Relaxed point defects in RbNbP2O8 (C2/m)

Each is one defect in a periodic cell, named by the atoms that it adds and removes. Nearby atoms may have rearranged, and its site needn't be the most stable one. Unless it was free, the lattice is the bulk crystal's, which may come from another functional.

One O vacancy (Nb4O31P8Rb4, charge +2), loosely relaxed in r2SCAN:
47
Lattice="-0.5088 5.2532 8.3846 0.5088 5.2532 -8.3846 -8.6395 5.2532 0.0093" pbc="T T T"
O -3.774 6.504 -5.688
O -7.852 9.199 -5.478
O -3.616 9.285 -5.454
O -7.924 11.873 -5.502
O -1.785 5.243 -5.093
O -5.902 7.937 -4.74
Nb -0.096 5.269 -4.381
Nb -4.028 7.807 -4.237
O -2.191 7.805 -3.584
O -0.2 3.915 -2.949
O -4.467 6.462 -2.87
O -0.132 6.595 -2.922
O -4.452 9.228 -2.681
P -1.064 2.669 -2.528
P -5.364 5.247 -2.489
P -1.023 7.835 -2.528
P -4.922 10.489 -2.06
O -1.516 2.734 -1.132
O -5.773 5.254 -1.077
O -1.483 7.775 -1.134
O -5.72 10.5 -0.849
Rb -4.301 2.889 0.02
Rb -8.547 5.259 -0.039
Rb -0.077 5.254 0.021
Rb -4.298 7.606 0.025
O -3.066 10.503 0.853
O -2.847 5.237 1.121
O -7.104 7.842 1.125
O -7.057 13.194 1.161
P -3.502 10.505 2.249
P -3.245 5.254 2.536
P -7.565 7.88 2.517
P -7.525 13.166 2.552
O -4.299 9.264 2.699
O -4.135 6.48 2.893
O -8.433 9.115 2.855
O -8.426 11.954 2.886
O -2.081 5.27 3.55
O -6.438 7.834 3.597
Nb -4.574 7.941 4.126
Nb -8.875 10.52 4.211
O -2.747 7.915 4.807
O -7.043 10.515 4.878
O -0.701 3.843 5.528
O -0.718 6.671 5.542
O -5.004 9.265 5.518
O -5.04 6.485 5.631

One O vacancy (Nb4O31P8Rb4, charge +1, atomic moments summing to 0.6 μB), loosely relaxed in r2SCAN:
47
Lattice="-0.5088 5.2532 8.3846 0.5088 5.2532 -8.3846 -8.6395 5.2532 0.0093" pbc="T T T"
O -3.637 6.501 -5.604
O -7.706 9.273 -5.481
O -3.574 9.259 -5.491
O -7.983 11.957 -5.464
O -1.684 5.186 -4.944
O -5.846 7.851 -4.81
Nb 0.029 5.272 -4.292
Nb -4.005 7.856 -4.164
O -2.161 7.836 -3.502
O -0.17 3.847 -2.951
O -4.429 6.443 -2.842
O -0.11 6.596 -2.835
O -4.551 9.233 -2.809
P -1.061 2.636 -2.489
P -5.368 5.258 -2.48
P -0.971 7.869 -2.49
P -5.449 10.454 -2.466
O -1.457 2.739 -1.077
O -5.813 5.289 -1.077
O -1.38 7.881 -1.078
O -6.028 10.446 -1.106
Rb -4.302 2.726 -0.002
Rb -8.59 5.261 -0.016
Rb -0.093 5.282 0.025
Rb -4.32 7.774 0.005
O -2.921 10.438 0.999
O -2.869 5.253 1.075
O -7.151 7.8 1.084
O -7.08 13.16 1.123
P -3.402 10.472 2.384
P -3.247 5.251 2.498
P -7.579 7.906 2.485
P -7.495 13.178 2.532
O -8.38 9.194 2.788
O -4.24 9.261 2.815
O -4.12 6.476 2.882
O -8.473 12.035 2.906
O -2.05 5.267 3.489
O -6.436 7.856 3.535
Nb -4.608 7.859 4.212
Nb -8.863 10.547 4.187
O -2.766 7.88 4.892
O -7.03 10.567 4.859
O -0.623 3.836 5.482
O -5.142 6.471 5.552
O -0.743 6.62 5.583
O -5.061 9.237 5.563

One Rb vacancy (Nb4O32P8Rb3, charge -1), loosely relaxed in r2SCAN:
47
Lattice="-0.5088 5.2532 8.3846 0.5088 5.2532 -8.3846 -8.6395 5.2532 0.0093" pbc="T T T"
O -7.824 9.085 -5.727
O -3.604 6.506 -5.566
O -3.623 9.282 -5.526
O -1.518 5.249 -5.129
O -5.905 7.841 -4.822
Nb -8.319 10.502 -4.434
Nb -4.065 7.866 -4.194
O -6.485 10.505 -3.703
O -2.224 7.855 -3.56
O -0.125 3.852 -3.071
O -0.136 6.638 -3.063
O -4.496 6.466 -2.853
O -4.533 9.25 -2.828
O -0.29 9.079 -2.666
P -5.418 10.502 -2.57
P -1.072 2.755 -2.52
P -1.072 7.745 -2.515
P -5.326 5.246 -2.372
O -1.555 3.026 -1.159
O -1.554 7.486 -1.152
O -5.966 10.528 -1.206
O -5.562 5.264 -0.922
Rb -4.316 7.875 0
Rb -8.638 10.502 0.004
O -3.072 10.49 0.922
O -2.666 5.226 1.202
O -7.082 8.271 1.151
O -7.083 12.728 1.154
P -3.308 10.509 2.372
P -7.565 8.011 2.514
P -7.567 12.996 2.515
P -3.216 5.252 2.566
O -8.346 6.678 2.667
O -4.102 6.503 2.824
O -4.141 9.288 2.847
O -8.498 9.12 3.064
O -8.512 11.901 3.07
O -6.41 7.901 3.559
O -2.151 5.25 3.701
Nb -4.568 7.889 4.187
Nb -0.319 5.252 4.432
O -2.73 7.912 4.814
O -7.119 10.506 5.13
O -5.01 6.471 5.521
O -5.034 9.25 5.562
O -0.811 6.668 5.725
Rb -4.827 7.876 8.383

One interstitial O atom (Nb4O33P8Rb4, charge -2), loosely relaxed in r2SCAN:
49
Lattice="-0.5088 5.2532 8.3846 0.5088 5.2532 -8.3846 -8.6395 5.2532 0.0093" pbc="T T T"
O -3.345 6.622 -5.766
O -7.78 11.788 -5.623
O -7.866 8.992 -5.426
O -3.741 9.354 -5.427
O -1.472 5.255 -4.919
O -5.83 7.691 -4.901
Nb -3.951 7.855 -4.264
Nb -8.276 10.49 -4.209
O -2.122 7.925 -3.542
O -6.456 10.434 -3.508
O -4.27 6.286 -3.117
O -0.05 6.722 -2.969
O -4.526 9.093 -2.758
O -0.228 4.005 -2.733
P -5.312 5.216 -2.616
P -0.999 7.853 -2.462
P -5.271 10.425 -2.505
P -1 2.686 -2.447
O -5.689 5.499 -1.216
O -1.511 2.634 -1.057
O -1.527 7.575 -1.109
O -5.686 10.555 -1.093
Rb -4.438 7.935 -0.055
Rb -4.393 13.031 -0.1
Rb -8.26 5.273 0.057
Rb -0.458 5.171 0.196
O -3.383 5.133 0.868
O -2.724 10.28 1.046
O -7.206 8.144 1.132
O -7.161 13.06 1.077
O -5.851 5.375 1.598
P -4.416 5.298 1.925
P -3.147 10.507 2.442
P -7.57 7.907 2.546
P -7.54 12.996 2.505
O -4.066 6.623 2.741
O -8.45 11.792 2.8
O -8.592 8.946 3.049
O -4.119 9.411 2.958
O -6.366 7.879 3.525
O -2.087 5.301 3.869
Nb -4.488 7.856 4.165
Nb -0.396 5.244 4.27
O -6.95 10.435 4.772
O -2.652 7.92 4.876
O -4.86 6.333 5.425
O -0.529 6.797 5.609
O -5.051 9.108 5.642
O -0.694 3.9 5.832

One interstitial O atom (Nb4O33P8Rb4, charge -1, atomic moments summing to 0.9 μB), loosely relaxed in r2SCAN:
49
Lattice="-0.5088 5.2532 8.3846 0.5088 5.2532 -8.3846 -8.6395 5.2532 0.0093" pbc="T T T"
O -3.389 6.601 -5.742
O -7.776 11.819 -5.656
O -7.867 8.995 -5.486
O -3.721 9.351 -5.462
O -1.473 5.259 -4.95
O -5.823 7.727 -4.886
Nb -8.272 10.495 -4.262
Nb -3.962 7.825 -4.241
O -2.139 7.884 -3.55
O -6.435 10.431 -3.582
O -4.285 6.284 -3.074
O -0.025 6.726 -3.008
O -0.204 4.002 -2.796
O -4.515 9.101 -2.775
P -1.002 2.712 -2.452
P -5.277 5.204 -2.524
P -0.998 7.825 -2.477
P -5.29 10.42 -2.54
O -1.493 2.718 -1.057
O -5.544 5.458 -1.071
O -1.505 7.515 -1.124
O -5.75 10.541 -1.14
Rb -4.313 12.898 -0.105
Rb -8.371 5.274 0.018
Rb -4.326 8.025 -0.049
Rb -8.534 10.505 0.024
O -3.728 5.158 0.727
O -2.775 10.296 1.033
O -7.116 13.012 1.079
O -7.096 8.177 1.178
O -6.019 5.301 1.684
P -4.57 5.288 1.993
P -3.169 10.501 2.442
P -7.526 12.994 2.5
P -7.547 7.934 2.565
O -4.153 6.61 2.701
O -8.404 11.78 2.83
O -4.127 9.393 2.967
O -8.564 8.979 3.053
O -6.383 7.888 3.601
O -2.107 5.333 3.831
Nb -4.504 7.866 4.198
Nb -0.429 5.252 4.272
O -2.671 7.93 4.878
O -7.013 10.452 5.002
O -4.856 6.328 5.429
O -0.57 6.789 5.622
O -5.029 9.108 5.677
O -0.748 3.902 5.816

One interstitial Rb atom (Nb4O32P8Rb5, charge +1), loosely relaxed in r2SCAN:
49
Lattice="-0.5088 5.2532 8.3846 0.5088 5.2532 -8.3846 -8.6395 5.2532 0.0093" pbc="T T T"
O -7.88 9.179 -5.572
O -3.441 9.151 -5.591
O -3.709 6.369 -5.366
O -7.958 11.986 -5.411
O -1.574 5.226 -4.861
O -5.88 7.948 -4.812
Nb 0.24 5.251 -4.145
Nb -4.031 7.884 -4.128
O -2.188 7.854 -3.482
O -6.53 10.534 -3.53
O -0.129 3.786 -2.872
O -4.42 9.401 -2.915
O -0.252 6.535 -2.707
O -4.539 6.607 -2.681
P -5.396 10.529 -2.462
P -1.029 2.606 -2.417
P -5.309 5.287 -2.44
P -1.038 7.841 -2.435
O -5.846 10.363 -1.07
O -1.464 2.702 -1.012
O -5.768 5.151 -1.048
O -1.499 7.959 -1.04
Rb -0.428 10.506 -0.067
Rb -4.229 8.046 0.002
Rb -4.254 12.991 0.028
Rb -8.614 10.505 0.074
O -2.932 10.593 1.125
O -2.745 5.426 1.207
O -7.12 7.835 1.161
O -7.127 13.024 1.167
Rb -6.134 5.232 1.491
P -3.149 5.225 2.609
P -7.568 7.942 2.566
P -3.296 10.467 2.55
P -7.584 13.12 2.569
O -4.043 9.144 2.827
O -8.371 9.221 2.844
O -8.487 11.961 3.022
O -4.129 6.348 3.086
O -6.383 7.909 3.581
O -2.031 5.194 3.665
Nb -4.546 7.876 4.287
Nb -8.83 10.495 4.322
O -2.709 7.819 4.947
O -6.981 10.536 4.916
O -0.589 3.749 5.549
O -4.876 9.388 5.52
O -5.13 6.604 5.713
O -0.71 6.57 5.707

O in place of one Rb atom (Nb4O33P8Rb3, charge +1, atomic moments summing to 1.7 μB), loosely relaxed in r2SCAN:
48
Lattice="-0.5088 5.2532 8.3846 0.5088 5.2532 -8.3846 -8.6395 5.2532 0.0093" pbc="T T T"
O -7.926 9.09 -5.611
O -7.875 11.936 -5.646
O -3.695 9.259 -5.523
O -3.706 6.462 -5.398
O -1.573 5.291 -4.975
O -5.966 7.859 -4.751
Nb -8.365 10.564 -4.333
Nb -4.106 7.922 -4.145
O -6.541 10.533 -3.602
O -2.289 7.852 -3.48
O -0.18 3.885 -2.976
O -0.183 6.661 -2.958
O -4.562 9.289 -2.797
P -5.377 5.248 -2.58
O -4.602 6.53 -2.643
P -1.061 2.702 -2.538
P -1.094 7.81 -2.469
P -5.452 10.532 -2.494
O -1.485 2.812 -1.127
O -1.513 7.689 -1.071
O -5.947 10.558 -1.111
O -5.817 5.198 -0.931
O -7.09 4.928 -0.679
Rb -0.026 5.243 -0.019
Rb -4.224 8.079 0.034
Rb -4.2 12.985 0.021
O -2.903 5.208 1.064
O -7.01 8.098 1.124
O -3.059 10.57 1.054
O -7.055 13.008 1.157
P -3.34 5.236 2.463
P -7.542 7.96 2.483
P -3.335 10.528 2.492
P -7.584 13.084 2.549
O -4.198 6.481 2.819
O -8.477 9.131 2.909
O -4.148 9.274 2.919
O -8.469 11.867 2.891
O -2.181 5.249 3.515
O -6.446 7.924 3.596
Nb -0.398 5.219 4.239
Nb -4.596 7.838 4.184
O -2.766 7.9 4.849
O -7.126 10.486 4.972
O -0.759 6.672 5.534
O -0.812 3.854 5.566
O -5.04 6.491 5.557
O -5.044 9.267 5.662

O in place of one Rb atom (Nb4O33P8Rb3, charge -1), loosely relaxed in r2SCAN:
48
Lattice="-0.5088 5.2532 8.3846 0.5088 5.2532 -8.3846 -8.6395 5.2532 0.0093" pbc="T T T"
O -1.88 6.028 -7.314
O -7.773 9.072 -5.738
O -3.54 6.625 -5.605
O -3.764 9.423 -5.351
O -1.467 5.177 -5.085
O -5.921 7.771 -4.784
Nb -8.247 10.483 -4.432
Nb -4.089 7.876 -4.138
O -6.423 10.518 -3.726
O -2.244 7.875 -3.518
O -0.018 3.819 -3.08
O -0.143 6.633 -3.118
O -4.433 6.344 -2.922
O -0.269 9.07 -2.712
O -4.634 9.163 -2.697
P -5.364 10.54 -2.579
P -0.991 2.744 -2.524
P -1.046 7.742 -2.522
P -5.36 5.195 -2.42
O -1.443 3.013 -1.153
O -5.944 10.765 -1.247
O -1.491 7.472 -1.147
O -5.71 5.334 -1.001
Rb -4.37 2.695 -0.025
Rb -4.34 7.615 -0.047
Rb -8.607 10.48 0.041
O -3.41 10.145 0.879
O -2.79 5.048 1.191
O -6.984 8.254 1.157
O -7.009 12.704 1.164
P -3.215 10.641 2.385
P -7.505 7.978 2.502
P -7.542 12.971 2.504
P -3.26 5.258 2.572
O -8.279 6.641 2.647
O -3.977 6.625 2.736
O -8.48 9.072 3.021
O -4.13 9.465 3.031
O -8.533 11.888 3.005
O -2.136 5.228 3.645
O -6.373 7.886 3.571
Nb -4.506 7.946 4.167
Nb -0.308 5.222 4.364
O -2.678 7.956 4.838
O -7.086 10.468 4.995
O -4.841 6.364 5.387
O -0.771 6.639 5.663
O -5.107 9.133 5.671

O in place of one Rb atom (Nb4O33P8Rb3, charge +2, atomic moments summing to 2.6 μB), loosely relaxed in r2SCAN:
48
Lattice="-0.5088 5.2532 8.3846 0.5088 5.2532 -8.3846 -8.6395 5.2532 0.0093" pbc="T T T"
O -7.917 9.113 -5.674
O -7.89 11.94 -5.65
O -3.672 9.265 -5.499
O -3.72 6.451 -5.344
O -1.575 5.287 -4.97
O -5.971 7.885 -4.769
Nb 0.262 5.248 -4.333
Nb -4.114 7.945 -4.137
O -6.559 10.516 -3.608
O -2.3 7.87 -3.45
O -0.207 3.897 -2.988
O -0.156 6.702 -3.006
O -4.588 9.285 -2.777
P -5.388 5.26 -2.61
O -4.63 6.548 -2.614
P -1.068 2.706 -2.491
P -1.052 7.855 -2.531
P -5.486 10.523 -2.476
O -1.445 2.801 -1.081
O -1.382 7.719 -1.086
O -6.011 10.536 -1.102
O -5.911 5.202 -0.947
Rb -0.073 5.209 -0.022
Rb -4.164 8.085 0.047
Rb -4.088 12.974 0.024
O -2.978 5.245 1.038
O -3.107 10.561 1.079
O -6.987 13.076 1.115
O -7.015 8.054 1.162
P -3.365 5.262 2.452
P -3.357 10.52 2.522
P -7.561 13.12 2.514
P -7.561 7.957 2.555
O -4.234 6.483 2.849
O -8.422 11.878 2.799
O -8.474 9.153 2.882
O -4.155 9.263 2.968
O -2.161 5.305 3.462
O -6.468 7.939 3.643
Nb -0.401 5.311 4.195
Nb -4.592 7.822 4.227
O -2.789 7.885 4.91
O -7.13 10.499 4.937
O -0.81 3.905 5.512
O -0.732 6.71 5.491
O -5.082 6.489 5.59
O -5.068 9.27 5.692
O -7.458 9.726 7.671

O in place of one Nb atom (Nb3O33P8Rb4, charge +1), loosely relaxed in r2SCAN:
48
Lattice="-0.5088 5.2532 8.3846 0.5088 5.2532 -8.3846 -8.6395 5.2532 0.0093" pbc="T T T"
O -7.821 9.125 -5.884
O -3.47 6.422 -5.554
O -3.437 9.22 -5.577
O -8.225 11.976 -5.371
O -5.783 7.884 -4.942
O -1.888 5.148 -4.292
Nb -3.962 7.882 -4.205
O -0.547 4.697 -4.132
O -2.122 7.886 -3.528
O -6.643 10.371 -3.402
O -4.438 6.472 -2.893
O -4.451 9.262 -2.895
O -0.525 4.149 -2.833
P -1.166 2.641 -2.58
O 0.002 6.832 -2.62
P -5.35 5.274 -2.507
P -0.95 8.002 -2.53
P -5.439 10.42 -2.503
O -1.443 2.628 -1.138
O -5.759 5.306 -1.092
O -1.416 8.004 -1.098
O -5.759 10.347 -1.039
Rb -8.63 10.482 -0.058
Rb -4.174 2.745 -0.03
Rb -8.557 5.317 -0.008
Rb -4.32 7.782 0.002
O -2.831 5.349 1.021
O -6.927 13.197 0.99
O -7.37 7.683 1.169
O -2.383 10.301 1.404
P -3.227 5.292 2.441
P -7.437 13.16 2.405
P -7.781 7.808 2.603
P -3.193 10.38 2.61
O -8.254 11.879 2.674
O -8.444 9.191 2.848
O -4.162 9.204 2.824
O -4.218 6.42 2.854
O -2.039 5.42 3.436
O -6.525 7.836 3.534
Nb -8.838 10.636 4.12
Nb -4.727 7.798 4.188
O -2.827 7.8 4.825
O -7.03 10.581 4.855
O -0.588 6.917 5.35
O -0.747 4.076 5.506
O -5.062 9.247 5.509
O -5.119 6.463 5.58

O in place of one P atom (Nb4O33P7Rb4, charge -1), loosely relaxed in r2SCAN:
48
Lattice="-0.5088 5.2532 8.3846 0.5088 5.2532 -8.3846 -8.6395 5.2532 0.0093" pbc="T T T"
O -7.902 9.083 -5.783
O -3.574 6.634 -5.653
O -1.507 5.336 -5.26
O -3.845 9.447 -5.257
O -5.98 7.799 -4.832
Nb -8.159 10.555 -4.363
Nb -4.121 7.793 -4.26
O -6.472 10.582 -3.916
O -2.338 7.959 -3.467
O -0.198 6.742 -3.095
O 0.019 3.928 -2.932
O -4.469 6.383 -2.916
P -1.028 2.836 -2.611
P -1.09 7.847 -2.523
P -5.421 5.248 -2.425
O -4.782 8.789 -2.272
O -5.23 10.019 -1.956
O -1.502 2.897 -1.206
O -1.481 7.635 -1.109
O -5.823 5.405 -1.01
O -5.402 10.177 -0.719
Rb -0.179 0.159 -0.062
Rb -4.258 2.668 -0.111
Rb -0.152 5.206 0.026
Rb -4.167 7.6 0.201
O -3.105 10.557 0.848
O -7.036 8.245 1.083
O -7.038 12.851 1.082
O -2.928 4.957 1.198
P -3.303 10.51 2.338
P -7.597 13.048 2.438
O -8.369 6.702 2.548
P -7.492 7.968 2.467
P -3.331 5.244 2.593
O -3.986 6.616 2.754
O -4.227 9.413 2.811
O -8.535 11.877 2.855
O -8.432 9.115 2.991
O -6.384 7.848 3.529
O -2.149 5.187 3.587
Nb -0.311 5.268 4.25
Nb -4.543 7.814 4.316
O -2.615 8.255 4.687
O -7.136 10.554 4.981
O -0.819 6.724 5.503
O -4.496 6.56 5.553
O -0.832 3.933 5.665
O -5.18 9.199 5.68

O in place of one P atom (Nb4O33P7Rb4, charge -3, atomic moments summing to 1.7 μB), loosely relaxed in r2SCAN:
48
Lattice="-0.5088 5.2532 8.3846 0.5088 5.2532 -8.3846 -8.6395 5.2532 0.0093" pbc="T T T"
O -7.838 9.174 -5.889
O -3.515 9.125 -5.695
O -3.7 6.344 -5.416
O -1.522 5.179 -5.042
O -5.933 7.948 -4.862
Nb -8.191 10.509 -4.311
Nb -4.065 7.972 -4.069
O -6.479 10.569 -3.973
O -2.12 7.583 -3.594
O 0.036 3.696 -3.046
O -4.026 9.271 -2.891
O -0.07 6.511 -2.749
P -1.016 2.658 -2.599
O -4.782 6.723 -2.586
P -0.992 7.735 -2.577
P -5.404 5.318 -2.49
O -6.195 9.877 -1.352
O -1.44 2.868 -1.186
O -1.413 7.892 -1.156
O -5.888 5.016 -1.119
O -5.827 10.491 -0.341
Rb -0.285 5.338 0.011
Rb -0.18 10.602 -0.006
Rb -4.226 2.654 0.086
Rb -4.108 7.919 0.057
O -7.056 7.896 1.05
O -2.958 10.638 1.003
O -2.901 5.423 1.092
O -7.066 12.787 1.084
P -7.56 7.979 2.445
P -3.33 5.23 2.505
P -3.296 10.456 2.468
P -7.535 13.122 2.453
O -4.042 9.125 2.677
O -8.363 9.308 2.656
O -8.567 6.848 2.765
O -4.271 6.335 2.984
O -8.542 12.02 2.955
O -2.108 5.221 3.477
O -6.484 7.988 3.538
Nb -0.272 5.262 4.167
Nb -4.637 7.821 4.334
O -2.656 7.9 4.756
O -7.1 10.568 4.866
O -0.657 3.726 5.359
O -4.883 9.589 5.35
O -0.827 6.512 5.646
O -5.019 6.95 5.808

O in place of one P atom (Nb4O33P7Rb4, charge -2, atomic moments summing to 0.9 μB), loosely relaxed in r2SCAN:
48
Lattice="-0.5088 5.2532 8.3846 0.5088 5.2532 -8.3846 -8.6395 5.2532 0.0093" pbc="T T T"
O -7.979 9.057 -5.781
O -3.572 6.69 -5.616
O -3.83 9.49 -5.196
O -1.548 5.384 -5.057
O -5.978 7.828 -4.89
Nb -8.179 10.561 -4.36
Nb -4.148 7.852 -4.159
O -6.458 10.569 -4.102
O -2.277 7.953 -3.49
O -4.378 6.249 -2.982
O -0.09 6.784 -3.049
O 0.047 3.942 -2.89
P -1.003 2.844 -2.596
P -1.057 7.861 -2.533
P -5.396 5.224 -2.429
O -4.86 8.588 -2.355
O -5.388 9.937 -2.057
O -1.464 2.871 -1.183
O -1.448 7.656 -1.116
O -5.795 5.466 -1.025
O -5.633 10.069 -0.796
Rb -0.166 0.161 -0.051
Rb -4.254 13.015 -0.077
Rb -0.105 5.223 -0.003
Rb -4.138 7.764 0.21
O -2.993 10.569 0.978
O -7.085 12.918 1.032
O -7.075 8.235 1.064
O -2.949 4.917 1.194
P -3.289 10.584 2.446
P -7.607 13.066 2.41
O -8.428 6.72 2.531
P -7.52 7.962 2.451
P -3.324 5.25 2.588
O -3.956 6.638 2.723
O -8.499 11.852 2.813
O -4.226 9.466 2.893
O -8.437 9.124 2.982
O -6.396 7.834 3.489
O -2.117 5.223 3.558
Nb -0.29 5.279 4.245
Nb -4.543 7.824 4.306
O -2.609 8.264 4.73
O -7.121 10.557 4.979
O -4.471 6.548 5.498
O -0.789 6.739 5.499
O -0.819 3.969 5.674
O -5.264 9.101 5.747

O in place of one P atom (Nb4O33P7Rb4, charge -4, atomic moments summing to 0.8 μB), loosely relaxed in r2SCAN:
48
Lattice="-0.5088 5.2532 8.3846 0.5088 5.2532 -8.3846 -8.6395 5.2532 0.0093" pbc="T T T"
O -3.411 9.107 -5.824
O -7.944 9.223 -5.745
O -3.671 6.337 -5.472
O -8.158 12.141 -5.387
O -5.88 8.025 -4.994
O -1.565 5.163 -4.854
Nb -4.036 8.021 -4.161
Nb -8.216 10.517 -4.14
O -6.504 10.557 -3.879
O -2.112 7.615 -3.631
O -3.998 9.37 -3.053
O -0.044 3.699 -2.919
O -4.749 6.77 -2.681
P -1.042 2.579 -2.571
P -5.329 5.344 -2.577
O -0.147 6.534 -2.619
P -1.012 7.81 -2.587
O -1.528 2.688 -1.169
O -5.789 5.021 -1.204
O -1.477 8.094 -1.201
O -6.41 9.664 -0.971
Rb -4.221 8.125 -0.067
Rb -0.178 5.368 -0.008
Rb -0.057 10.52 -0.031
O -5.972 10.368 0.064
Rb -4.384 12.851 0.098
O -2.893 5.555 1.033
O -7.188 13.123 0.98
O -7.177 7.554 1.102
O -2.732 10.618 1.099
P -3.293 5.255 2.433
P -7.569 13.243 2.41
P -7.602 7.883 2.483
P -3.222 10.438 2.515
O -8.298 9.285 2.57
O -3.989 9.105 2.651
O -8.453 12.026 2.854
O -4.271 6.281 3.007
O -2.051 5.242 3.384
O -6.457 7.962 3.504
Nb -8.852 10.515 4.092
Nb -4.623 7.812 4.303
O -2.645 7.825 4.738
O -7.038 10.576 4.793
O -4.795 9.647 5.232
O -0.608 3.713 5.272
O -0.773 6.49 5.596
O -5.074 7.029 5.805

Rb in place of one O atom (Nb4O31P8Rb5, charge +1), loosely relaxed in r2SCAN:
48
Lattice="-0.5088 5.2532 8.3846 0.5088 5.2532 -8.3846 -8.6395 5.2532 0.0093" pbc="T T T"
O -7.901 9.125 -5.622
O -7.909 11.896 -5.613
O -3.594 6.493 -5.53
O -3.64 9.27 -5.512
O -1.53 5.254 -4.91
O -5.908 7.862 -4.842
Nb -8.312 10.506 -4.23
Nb -4.07 7.88 -4.147
O -6.5 10.507 -3.586
O -2.207 7.855 -3.539
O -0.143 3.858 -2.892
O -0.146 6.643 -2.886
O -4.521 6.48 -2.811
O -4.489 9.259 -2.803
P -1.035 2.642 -2.524
P -5.409 5.252 -2.472
P -1.034 7.863 -2.525
P -5.393 10.507 -2.429
O -1.467 2.681 -1.111
O -5.857 5.258 -1.067
O -1.466 7.831 -1.112
Rb -0.484 5.256 -0.144
Rb -4.157 2.886 -0.002
Rb -4.155 7.617 -0.005
Rb -0.035 10.506 -0.03
Rb -5.982 10.51 0.993
O -2.902 5.249 1.098
O -7.05 7.926 1.087
O -2.893 10.503 1.054
O -7.051 13.081 1.084
P -3.3 5.256 2.525
P -7.552 7.884 2.48
P -3.226 10.509 2.498
P -7.551 13.132 2.478
O -8.422 9.132 2.802
O -8.428 11.891 2.809
O -4.142 6.502 2.862
O -4.111 9.282 2.866
O -2.095 5.254 3.505
O -6.417 7.897 3.545
Nb -0.259 5.254 4.175
Nb -4.578 7.882 4.236
O -2.717 7.907 4.846
O -7.053 10.507 4.852
O -0.697 3.863 5.519
O -0.703 6.637 5.527
O -4.99 6.492 5.569
O -5.039 9.268 5.585

Rb in place of one O atom (Nb4O31P8Rb5, charge +2, atomic moments summing to 0.6 μB), loosely relaxed in r2SCAN:
48
Lattice="-0.5088 5.2532 8.3846 0.5088 5.2532 -8.3846 -8.6395 5.2532 0.0093" pbc="T T T"
O -3.611 6.494 -5.572
O -7.872 9.129 -5.607
O -7.884 11.898 -5.596
O -3.676 9.288 -5.424
O -1.55 5.254 -4.971
O -5.903 7.845 -4.808
Nb 0.26 5.254 -4.279
Nb -4.055 7.814 -4.171
O -6.467 10.508 -3.63
O -2.214 7.844 -3.535
O -0.148 3.874 -2.917
O -0.156 6.624 -2.909
O -4.503 6.468 -2.804
O -4.49 9.224 -2.693
P -5.308 10.505 -2.645
P -1.029 2.649 -2.521
P -5.41 5.251 -2.452
P -1.029 7.858 -2.522
O -1.46 2.7 -1.113
O -1.46 7.817 -1.113
O -5.849 5.263 -1.048
Rb -0.566 5.256 -0.105
Rb -4.156 2.917 0.007
Rb -4.154 7.582 0.006
Rb -5.981 10.504 0.818
O -2.932 10.498 0.995
O -2.964 5.244 1.144
O -7.01 7.932 1.111
O -7.012 13.069 1.11
P -3.249 10.51 2.434
P -7.535 7.897 2.494
P -7.536 13.119 2.492
P -3.319 5.255 2.577
O -8.415 9.137 2.803
O -4.137 9.292 2.832
O -8.428 11.89 2.814
O -4.169 6.492 2.943
O -2.1 5.252 3.527
O -6.412 7.91 3.579
Nb -4.563 7.949 4.214
Nb -8.89 10.508 4.193
O -2.722 7.924 4.849
O -7.046 10.507 4.868
O -0.693 3.852 5.516
O -0.702 6.647 5.526
O -5.027 9.272 5.599
O -4.98 6.52 5.673
Rb -0.516 5.254 8.345

Nb in place of one O atom (Nb5O31P8Rb4, charge +1), loosely relaxed in r2SCAN:
48
Lattice="-0.5088 5.2532 8.3846 0.5088 5.2532 -8.3846 -8.6395 5.2532 0.0093" pbc="T T T"
O -1.929 5.796 -6.884
O -3.425 9.1 -5.716
Nb -0.848 7.099 -5.569
O -3.881 6.301 -5.455
O -8.016 9.167 -5.489
O -5.914 8.006 -4.906
O -1.796 5.352 -4.524
Nb -4.153 7.932 -4.24
Nb -8.37 10.659 -4.069
O -1.99 7.826 -3.867
O -6.447 10.688 -3.565
O -4.373 9.436 -3.048
O -4.57 6.631 -2.804
O -0.253 3.892 -2.714
P -5.305 5.265 -2.605
P -1.072 2.639 -2.463
P -1.122 7.912 -2.501
P -5.307 10.6 -2.536
O -0.285 6.623 -2.446
O -1.948 8.192 -1.319
O -5.706 5.061 -1.202
O -1.623 2.483 -1.103
O -5.686 10.418 -1.125
Rb -4.435 13.153 -0.052
Rb -8.53 15.567 -0.118
Rb -4.489 7.681 -0.025
Rb -8.541 10.437 0.045
O -2.726 5.36 1.062
O -7.236 13.198 1.082
O -7.363 7.464 1.21
P -3.197 5.207 2.447
O -3.879 9.114 2.537
P -7.676 13.218 2.49
P -7.623 7.669 2.667
P -3.289 10.504 2.667
O -4.198 6.326 2.887
O -8.646 8.931 2.852
O -8.421 11.905 2.874
O -2.076 5.247 3.527
O -6.368 7.959 3.513
Nb -4.473 7.842 4.135
Nb -8.887 10.545 4.249
O -2.674 7.836 4.783
O -7.003 10.513 4.777
O -4.835 9.44 5.243
O -0.651 3.84 5.546
O -0.668 6.655 5.547
O -4.982 6.646 5.612
